Relaxed point defects in Hf5B6 (Cmmm)

Each is one defect in a periodic cell, named by the atoms that it adds and removes. Nearby atoms may have rearranged, and its site needn't be the most stable one. Unless it was free, the lattice is the bulk crystal's, which may come from another functional.

Cu in place of one Hf atom (B54CuHf44), relaxed in r2SCAN:
99
Lattice="9.5834 0 0 0 0 -10.4891 -4.7917 11.8934 0" pbc="T T T"
Hf 1.571 2.688 -10.459
Hf 4.792 2.673 -10.483
Hf 8.012 2.688 -10.459
B 4.792 5.434 -10.478
B 3.187 6.444 -10.484
B 6.397 6.444 -10.484
Hf -3.189 9.208 -10.487
Hf 0 9.21 -10.487
Hf 3.189 9.208 -10.487
B 1.597 0.895 -8.741
B 4.792 0.916 -8.741
B 7.986 0.895 -8.741
B 0 1.736 -8.741
B 3.172 1.877 -8.741
B 6.411 1.877 -8.741
Hf 3.226 4.642 -8.741
Hf 6.357 4.642 -8.741
Cu 0 4.758 -8.741
Hf -1.581 7.236 -8.741
Hf 1.581 7.236 -8.741
Hf 4.792 7.267 -8.741
B -1.595 10.016 -8.741
B 1.595 10.016 -8.741
B 4.792 10.01 -8.741
B -3.185 10.963 -8.741
B 0 10.98 -8.741
B 3.185 10.963 -8.741
Hf 3.192 0.004 -6.993
Hf 6.392 0.004 -6.993
Hf 1.571 2.688 -7.023
Hf 4.792 2.673 -6.999
Hf 8.012 2.688 -7.023
B 4.792 5.434 -7.004
B -1.602 5.46 -6.968
B 1.602 5.46 -6.968
B 3.187 6.444 -6.998
B 6.397 6.444 -6.998
B 0 6.452 -6.99
Hf -3.189 9.208 -6.995
Hf 0 9.21 -6.995
Hf 3.189 9.208 -6.995
Hf 4.792 11.882 -6.988
B 1.597 0.926 -5.256
B 7.987 0.926 -5.256
B 0 1.882 -5.263
B 3.189 1.882 -5.253
B 6.395 1.882 -5.253
Hf 3.177 4.629 -5.255
Hf 6.406 4.629 -5.255
B 4.792 0.92 -5.245
Hf 0 4.638 -5.239
Hf -1.598 7.256 -5.243
Hf 1.598 7.256 -5.243
Hf 4.792 7.253 -5.239
B -1.597 10.026 -5.245
B 1.597 10.026 -5.245
B 4.792 10.023 -5.244
B -3.195 10.981 -5.247
B 0 10.983 -5.246
B 3.195 10.981 -5.247
Hf 0 0.002 -3.496
Hf 3.194 0.006 -3.496
Hf 6.39 0.006 -3.496
Hf 1.59 2.676 -3.496
Hf 4.792 2.68 -3.496
Hf 7.994 2.676 -3.496
B -1.598 5.442 -3.496
B 1.598 5.442 -3.496
B 4.792 5.431 -3.496
B 0 6.443 -3.496
B 3.193 6.446 -3.496
B 6.391 6.446 -3.496
Hf -3.194 9.22 -3.496
Hf 0 9.224 -3.496
Hf 3.194 9.22 -3.496
Hf 0 4.638 -1.754
Hf 4.792 7.253 -1.754
B 1.597 0.926 -1.737
B 4.792 0.92 -1.747
B 7.987 0.926 -1.737
B 0 1.882 -1.73
B 3.189 1.882 -1.74
B 6.395 1.882 -1.74
Hf 3.177 4.629 -1.737
Hf 6.406 4.629 -1.737
Hf -1.598 7.256 -1.75
Hf 1.598 7.256 -1.75
B -1.597 10.026 -1.748
B 1.597 10.026 -1.748
B 4.792 10.023 -1.749
B -3.195 10.981 -1.746
B 0 10.983 -1.747
B 3.195 10.981 -1.746
Hf 3.192 0.004 0
Hf 6.392 0.004 0
B -1.602 5.46 -0.025
B 1.602 5.46 -0.025
B 0 6.452 -0.003
Hf 4.792 11.882 -0.005

Cu in place of one B atom (B53CuHf45), relaxed in r2SCAN:
99
Lattice="9.5834 0 0 0 0 -10.4891 -4.7917 11.8934 0" pbc="T T T"
B 1.711 0.87 -8.741
B 4.792 0.909 -8.741
B 7.872 0.87 -8.741
B 3.234 1.834 -8.741
B 6.35 1.834 -8.741
Cu 0 1.988 -8.741
Hf 0 4.714 -8.741
Hf 3.21 4.654 -8.741
Hf 6.374 4.654 -8.741
Hf -1.603 7.263 -8.741
Hf 1.603 7.263 -8.741
Hf 4.792 7.261 -8.741
B -1.593 9.995 -8.741
B 1.593 9.995 -8.741
B 4.792 10.031 -8.741
B -3.173 10.968 -8.741
B 0 10.966 -8.741
B 3.173 10.968 -8.741
Hf 1.657 2.694 -6.956
Hf 4.792 2.676 -6.99
Hf 7.926 2.694 -6.956
B -1.6 5.453 -6.985
B 1.6 5.453 -6.985
B 4.792 5.458 -6.989
B 0 6.465 -6.978
B 3.195 6.463 -6.988
B 6.388 6.463 -6.988
Hf -3.19 9.213 -6.994
Hf 0 9.213 -6.991
Hf 3.19 9.213 -6.994
Hf -1.589 11.881 -6.988
Hf 1.589 11.881 -6.988
Hf 4.792 11.872 -6.976
B 1.6 0.909 -5.244
B 4.792 0.906 -5.237
B 7.983 0.909 -5.244
B 0 1.875 -5.248
B 3.204 1.855 -5.233
B 6.379 1.855 -5.233
Hf 0 4.643 -5.238
Hf 3.198 4.645 -5.238
Hf 6.385 4.645 -5.238
Hf -1.596 7.261 -5.241
Hf 1.596 7.261 -5.241
Hf 4.792 7.26 -5.244
B -1.597 10.013 -5.242
B 1.597 10.013 -5.242
B 4.792 10.019 -5.245
B -3.19 10.976 -5.241
B 0 10.971 -5.238
B 3.19 10.976 -5.241
Hf 1.599 2.674 -3.496
Hf 4.792 2.674 -3.496
Hf 7.985 2.674 -3.496
B -1.598 5.448 -3.496
B 1.598 5.448 -3.496
B 4.792 5.451 -3.496
B 0 6.454 -3.496
B 3.194 6.457 -3.496
B 6.389 6.457 -3.496
Hf -3.195 9.215 -3.496
Hf 0 9.215 -3.496
Hf 3.195 9.215 -3.496
Hf -1.597 11.886 -3.496
Hf 1.597 11.886 -3.496
Hf 4.792 11.89 -3.496
B 4.792 0.906 -1.755
B 3.204 1.855 -1.76
B 6.379 1.855 -1.76
Hf 0 4.643 -1.755
Hf 3.198 4.645 -1.755
Hf 6.385 4.645 -1.755
Hf -1.596 7.261 -1.752
Hf 1.596 7.261 -1.752
B -1.597 10.013 -1.751
B 1.597 10.013 -1.751
B -3.19 10.976 -1.751
B 0 10.971 -1.755
B 3.19 10.976 -1.751
B 1.6 0.909 -1.749
B 7.983 0.909 -1.749
B 0 1.875 -1.744
Hf 4.792 7.26 -1.749
B 4.792 10.019 -1.748
Hf 1.657 2.694 -0.037
Hf 4.792 2.676 -0.003
Hf 7.926 2.694 -0.037
B -1.6 5.453 -0.008
B 1.6 5.453 -0.008
B 4.792 5.458 -0.004
B 0 6.465 -0.015
B 3.195 6.463 -0.005
B 6.388 6.463 -0.005
Hf -3.19 9.213 0.001
Hf 0 9.213 -0.002
Hf 3.19 9.213 0.001
Hf -1.589 11.881 -0.005
Hf 1.589 11.881 -0.005
Hf 4.792 11.872 -0.017
